Relaxed structures from a DFT study of Rh(acac) adsorbed on Rh(211)

They can include metastable forms and reference structures, such as a clean host or a free molecule. Learned potentials proposed many of the starting structures, and made any amorphous part.

A slab (C5H7O2Rh73), relaxed in rev-vdW-DF2 with the first 36 atoms held:
87
Lattice="10.4379 0 0 -2.0876 10.227 0 0 0 25" pbc="T T F"
Rh 9.394 0.852 6
Rh 7.307 2.557 6
Rh 5.219 4.261 6
Rh 3.131 5.966 6
Rh 1.044 7.67 6
Rh -1.044 9.375 6
Rh 3.479 0 6.778
Rh 1.392 1.704 6.778
Rh -0.696 3.409 6.778
Rh 7.654 5.114 6.778
Rh 5.567 6.818 6.778
Rh 3.479 8.523 6.778
Rh 5.915 0.852 7.556
Rh 3.827 2.557 7.556
Rh 1.74 4.261 7.556
Rh -0.348 5.966 7.556
Rh 8.002 7.67 7.556
Rh 5.915 9.375 7.556
Rh 0 0 8.334
Rh 8.35 1.704 8.334
Rh 6.263 3.409 8.334
Rh 4.175 5.114 8.334
Rh 2.088 6.818 8.334
Rh 0 8.523 8.334
Rh 2.436 0.852 9.112
Rh 0.348 2.557 9.112
Rh 8.698 4.261 9.112
Rh 6.611 5.966 9.112
Rh 4.523 7.67 9.112
Rh 2.436 9.375 9.112
Rh 6.959 0 9.89
Rh 4.871 1.704 9.89
Rh 2.783 3.409 9.89
Rh 0.696 5.114 9.89
Rh -1.392 6.818 9.89
Rh 6.959 8.523 9.89
Rh 7.3 2.529 10.637
Rh 5.209 4.244 10.644
Rh 9.385 0.837 10.653
Rh 3.12 5.954 10.66
Rh 1.029 7.66 10.653
Rh -1.047 9.37 10.651
Rh 1.376 1.686 11.402
Rh 9.723 3.384 11.407
Rh 7.635 5.09 11.404
Rh 5.553 6.799 11.402
Rh 3.46 8.511 11.404
Rh 1.371 10.212 11.406
Rh 5.887 0.871 12.212
Rh 3.805 2.566 12.205
Rh 1.741 4.255 12.18
Rh -0.347 5.961 12.184
Rh 7.998 7.671 12.176
Rh 5.917 9.379 12.179
Rh 0.001 0.002 13.045
Rh 8.344 1.706 13.026
Rh 6.29 3.409 12.996
Rh 4.171 5.14 13.003
Rh 2.089 6.813 13.024
Rh 0.001 8.515 13.047
Rh 2.424 0.828 13.692
Rh 0.346 2.551 13.696
Rh 8.694 4.25 13.714
Rh 4.508 7.68 13.704
Rh 2.429 9.379 13.702
Rh 6.582 5.943 13.758
Rh 0.638 5.096 14.412
Rh 8.996 6.768 14.412
Rh 6.914 8.475 14.415
Rh 4.853 10.178 14.418
Rh 4.925 1.687 14.487
Rh 2.715 3.411 14.544
Rh 5.25 4.199 15.18
O 4.543 2.581 16.438
H 2.868 0.544 16.496
C 3.188 2.676 16.514
O 4.331 5.497 16.515
C 2.503 3.951 16.659
C 3.126 5.246 16.818
H 1.419 1.501 16.927
H 2.578 7.312 16.883
C 2.509 1.434 17.035
H 1.48 3.879 17.037
H 1.25 6.194 17.351
C 2.331 6.378 17.408
H 2.759 1.31 18.104
H 2.613 6.5 18.467

A slab (C5H7O2Rh73), relaxed in rev-vdW-DF2 with the first 36 atoms held:
87
Lattice="10.4379 0 0 -2.0876 10.227 0 0 0 25" pbc="T T F"
Rh 9.394 0.852 6
Rh 7.307 2.557 6
Rh 5.219 4.261 6
Rh 3.131 5.966 6
Rh 1.044 7.67 6
Rh -1.044 9.375 6
Rh 3.479 0 6.778
Rh 1.392 1.704 6.778
Rh -0.696 3.409 6.778
Rh 7.654 5.114 6.778
Rh 5.567 6.818 6.778
Rh 3.479 8.523 6.778
Rh 5.915 0.852 7.556
Rh 3.827 2.557 7.556
Rh 1.74 4.261 7.556
Rh -0.348 5.966 7.556
Rh 8.002 7.67 7.556
Rh 5.915 9.375 7.556
Rh 0 0 8.334
Rh 8.35 1.704 8.334
Rh 6.263 3.409 8.334
Rh 4.175 5.114 8.334
Rh 2.088 6.818 8.334
Rh 0 8.523 8.334
Rh 2.436 0.852 9.112
Rh 0.348 2.557 9.112
Rh 8.698 4.261 9.112
Rh 6.611 5.966 9.112
Rh 4.523 7.67 9.112
Rh 2.436 9.375 9.112
Rh 6.959 0 9.89
Rh 4.871 1.704 9.89
Rh 2.783 3.409 9.89
Rh 0.696 5.114 9.89
Rh -1.392 6.818 9.89
Rh 6.959 8.523 9.89
Rh -1.056 9.36 10.647
Rh 9.381 0.837 10.655
Rh 7.293 2.543 10.661
Rh 5.213 4.247 10.659
Rh 3.118 5.945 10.653
Rh 1.027 7.657 10.659
Rh 1.373 1.682 11.392
Rh 9.725 3.39 11.404
Rh 7.64 5.095 11.397
Rh 5.547 6.792 11.4
Rh 3.465 8.498 11.396
Rh 1.379 10.206 11.393
Rh 5.902 0.867 12.206
Rh 3.83 2.545 12.204
Rh 1.758 4.246 12.209
Rh -0.344 5.959 12.185
Rh 8.002 7.668 12.171
Rh 5.906 9.374 12.183
Rh 10.414 0.029 13.025
Rh 8.342 1.708 13.03
Rh 6.268 3.418 13.046
Rh 4.176 5.107 13.035
Rh 2.088 6.804 13.024
Rh 0.037 8.514 13.028
Rh 2.41 0.837 13.686
Rh 0.322 2.575 13.703
Rh 8.684 4.274 13.701
Rh 6.614 5.972 13.701
Rh 4.53 7.646 13.696
Rh 2.467 9.329 13.684
Rh 0.64 5.095 14.421
Rh 6.965 8.513 14.447
Rh 4.864 10.158 14.415
Rh 4.833 1.615 14.512
Rh 2.747 3.366 14.466
Rh 9.036 6.828 14.453
Rh -1.092 9.339 15.19
H 1.547 8.136 16.284
O 3.029 3.071 16.433
H 5.292 4.426 16.397
O 2.287 0.17 16.473
C 4.238 2.555 16.54
C 3.543 0.03 16.641
C 4.487 1.13 16.627
H 6.328 3.061 16.91
H 3.076 8.822 16.928
H 5.47 0.864 17.029
C 5.326 3.502 16.993
C 1.981 8.883 16.968
H 5.139 3.771 18.047
H 1.641 8.625 17.987

A slab (C5H7O2Rh73), relaxed in rev-vdW-DF2 with the first 36 atoms held:
87
Lattice="10.4379 0 0 -2.0876 10.227 0 0 0 25" pbc="T T F"
Rh 9.394 0.852 6
Rh 7.307 2.557 6
Rh 5.219 4.261 6
Rh 3.131 5.966 6
Rh 1.044 7.67 6
Rh -1.044 9.375 6
Rh 3.479 0 6.778
Rh 1.392 1.704 6.778
Rh -0.696 3.409 6.778
Rh 7.654 5.114 6.778
Rh 5.567 6.818 6.778
Rh 3.479 8.523 6.778
Rh 5.915 0.852 7.556
Rh 3.827 2.557 7.556
Rh 1.74 4.261 7.556
Rh -0.348 5.966 7.556
Rh 8.002 7.67 7.556
Rh 5.915 9.375 7.556
Rh 0 0 8.334
Rh 8.35 1.704 8.334
Rh 6.263 3.409 8.334
Rh 4.175 5.114 8.334
Rh 2.088 6.818 8.334
Rh 0 8.523 8.334
Rh 2.436 0.852 9.112
Rh 0.348 2.557 9.112
Rh 8.698 4.261 9.112
Rh 6.611 5.966 9.112
Rh 4.523 7.67 9.112
Rh 2.436 9.375 9.112
Rh 6.959 0 9.89
Rh 4.871 1.704 9.89
Rh 2.783 3.409 9.89
Rh 0.696 5.114 9.89
Rh -1.392 6.818 9.89
Rh 6.959 8.523 9.89
Rh 3.114 5.947 10.649
Rh 1.024 7.662 10.636
Rh 9.388 0.844 10.654
Rh 7.299 2.54 10.658
Rh 5.206 4.244 10.662
Rh -1.057 9.367 10.654
Rh 1.381 1.686 11.399
Rh 9.733 3.386 11.401
Rh 7.64 5.09 11.402
Rh 5.549 6.793 11.398
Rh 3.458 8.5 11.395
Rh 1.373 10.211 11.411
Rh 5.908 0.856 12.193
Rh 3.829 2.556 12.218
Rh 1.757 4.236 12.204
Rh -0.341 5.96 12.172
Rh 8.001 7.674 12.176
Rh 5.904 9.367 12.18
Rh 0 0.002 13.046
Rh 8.352 1.711 13.043
Rh 6.249 3.41 13.027
Rh 4.203 5.109 13.03
Rh 2.076 6.841 12.999
Rh -0.002 8.518 13.027
Rh 2.415 0.854 13.694
Rh 0.335 2.549 13.699
Rh 8.698 4.255 13.697
Rh 6.625 5.954 13.709
Rh 4.516 7.647 13.734
Rh 2.432 9.355 13.695
Rh 0.659 5.121 14.419
Rh 9.014 6.778 14.413
Rh 6.93 8.471 14.413
Rh 4.864 10.161 14.405
Rh 4.887 1.635 14.452
Rh 2.749 3.386 14.6
Rh 3.053 5.978 15.159
O 4.513 1.026 16.428
C 3.437 3.072 16.645
H 4.441 3.516 16.57
H 1.605 0.635 16.923
C 3.487 1.645 16.867
C 2.395 4.02 16.915
H 0.636 2.736 17.033
O 2.749 5.29 17.001
H 0.317 4.492 17.094
C 1.011 3.695 17.407
C 2.458 0.835 17.595
H 0.813 10.097 17.869
H 2.075 1.351 18.485
H 1.017 3.677 18.512

A slab (C5H7O2Rh73), relaxed in rev-vdW-DF2 with the first 36 atoms held:
87
Lattice="10.4379 0 0 -2.0876 10.227 0 0 0 25" pbc="T T F"
Rh 9.394 0.852 6
Rh 7.307 2.557 6
Rh 5.219 4.261 6
Rh 3.131 5.966 6
Rh 1.044 7.67 6
Rh -1.044 9.375 6
Rh 3.479 0 6.778
Rh 1.392 1.704 6.778
Rh -0.696 3.409 6.778
Rh 7.654 5.114 6.778
Rh 5.567 6.818 6.778
Rh 3.479 8.523 6.778
Rh 5.915 0.852 7.556
Rh 3.827 2.557 7.556
Rh 1.74 4.261 7.556
Rh -0.348 5.966 7.556
Rh 8.002 7.67 7.556
Rh 5.915 9.375 7.556
Rh 0 0 8.334
Rh 8.35 1.704 8.334
Rh 6.263 3.409 8.334
Rh 4.175 5.114 8.334
Rh 2.088 6.818 8.334
Rh 0 8.523 8.334
Rh 2.436 0.852 9.112
Rh 0.348 2.557 9.112
Rh 8.698 4.261 9.112
Rh 6.611 5.966 9.112
Rh 4.523 7.67 9.112
Rh 2.436 9.375 9.112
Rh 6.959 0 9.89
Rh 4.871 1.704 9.89
Rh 2.783 3.409 9.89
Rh 0.696 5.114 9.89
Rh -1.392 6.818 9.89
Rh 6.959 8.523 9.89
Rh 9.38 0.838 10.646
Rh 7.29 2.535 10.656
Rh 5.201 4.251 10.66
Rh 3.122 5.959 10.663
Rh 1.036 7.652 10.652
Rh -1.058 9.36 10.658
Rh 1.377 1.684 11.389
Rh 9.721 3.384 11.393
Rh 7.629 5.091 11.401
Rh 5.549 6.805 11.396
Rh 3.461 8.509 11.402
Rh 1.375 10.203 11.399
Rh 5.896 0.863 12.217
Rh 3.825 2.563 12.19
Rh 1.743 4.247 12.206
Rh -0.341 5.955 12.183
Rh 7.999 7.667 12.177
Rh 5.905 9.376 12.174
Rh 8.33 1.73 13.03
Rh 6.251 3.402 13.021
Rh 4.178 5.116 13.046
Rh 2.097 6.822 13.046
Rh -0.002 8.51 13.027
Rh -2.061 10.219 13.022
Rh 2.451 0.801 13.672
Rh 0.29 2.557 13.693
Rh 8.664 4.279 13.705
Rh 6.6 5.972 13.7
Rh 4.524 7.669 13.705
Rh 2.452 9.37 13.704
Rh 0.636 5.094 14.414
Rh 9.001 6.786 14.416
Rh 6.947 8.511 14.444
Rh 4.854 1.672 14.491
Rh 2.693 3.295 14.494
Rh 4.901 10.197 14.45
Rh 9.402 0.812 15.193
H 2.345 1.199 16.22
C 2.209 2.281 16.37
O 4.578 2.265 16.398
C 3.473 2.993 16.535
H 0.758 4.768 16.701
O -0.018 1.649 16.763
C 0.859 2.589 16.777
H 4.589 4.775 16.869
H 2.842 4.99 17.156
C 0.407 3.916 17.324
C 3.682 4.295 17.262
H -0.687 3.937 17.375
H 0.823 4.077 18.333
H 3.843 4.089 18.335

A slab (C5H7O2Rh73), relaxed in rev-vdW-DF2 with the first 36 atoms held:
87
Lattice="10.4379 0 0 -2.0876 10.227 0 0 0 25" pbc="T T F"
Rh 9.394 0.852 6
Rh 7.307 2.557 6
Rh 5.219 4.261 6
Rh 3.131 5.966 6
Rh 1.044 7.67 6
Rh -1.044 9.375 6
Rh 3.479 0 6.778
Rh 1.392 1.704 6.778
Rh -0.696 3.409 6.778
Rh 7.654 5.114 6.778
Rh 5.567 6.818 6.778
Rh 3.479 8.523 6.778
Rh 5.915 0.852 7.556
Rh 3.827 2.557 7.556
Rh 1.74 4.261 7.556
Rh -0.348 5.966 7.556
Rh 8.002 7.67 7.556
Rh 5.915 9.375 7.556
Rh 0 0 8.334
Rh 8.35 1.704 8.334
Rh 6.263 3.409 8.334
Rh 4.175 5.114 8.334
Rh 2.088 6.818 8.334
Rh 0 8.523 8.334
Rh 2.436 0.852 9.112
Rh 0.348 2.557 9.112
Rh 8.698 4.261 9.112
Rh 6.611 5.966 9.112
Rh 4.523 7.67 9.112
Rh 2.436 9.375 9.112
Rh 6.959 0 9.89
Rh 4.871 1.704 9.89
Rh 2.783 3.409 9.89
Rh 0.696 5.114 9.89
Rh -1.392 6.818 9.89
Rh 6.959 8.523 9.89
Rh 9.386 0.835 10.648
Rh 7.291 2.545 10.646
Rh 5.202 4.248 10.646
Rh 3.111 5.949 10.666
Rh 1.035 7.658 10.665
Rh -1.051 9.355 10.653
Rh 1.382 1.683 11.395
Rh 9.728 3.385 11.376
Rh 7.626 5.09 11.385
Rh 5.542 6.8 11.395
Rh 3.46 8.5 11.401
Rh 1.378 10.207 11.396
Rh 5.909 0.852 12.173
Rh 3.829 2.56 12.191
Rh 1.724 4.271 12.21
Rh -0.359 5.959 12.214
Rh 8.014 7.657 12.194
Rh 5.909 9.37 12.178
Rh 8.377 1.687 13.002
Rh 4.165 5.108 13.027
Rh 0.016 8.531 13.037
Rh -2.082 10.216 13.023
Rh 6.249 3.432 13.06
Rh 2.074 6.808 13.056
Rh 8.669 4.238 13.637
Rh 2.454 0.834 13.701
Rh 0.38 2.505 13.679
Rh 6.56 5.984 13.691
Rh 4.503 7.666 13.7
Rh 2.447 9.386 13.709
Rh 6.952 0.025 14.44
Rh 2.765 3.353 14.425
Rh 8.982 6.78 14.446
Rh 6.899 8.498 14.406
Rh 4.892 1.7 14.454
Rh 0.573 4.974 14.521
Rh 7.412 2.524 15.227
O 9.15 2.104 16.36
O 7.548 4.359 16.401
H -1.396 7.169 16.396
C -0.463 4.371 16.452
C -0.362 2.929 16.619
C 8.647 4.977 16.563
H 1.097 1.371 16.857
H 0.318 4.929 16.993
C 8.565 6.392 17.083
H 1.739 3.021 17.164
C 0.869 2.359 17.278
H 7.522 6.677 17.252
H -1.282 6.505 18.006
H 0.659 2.235 18.354
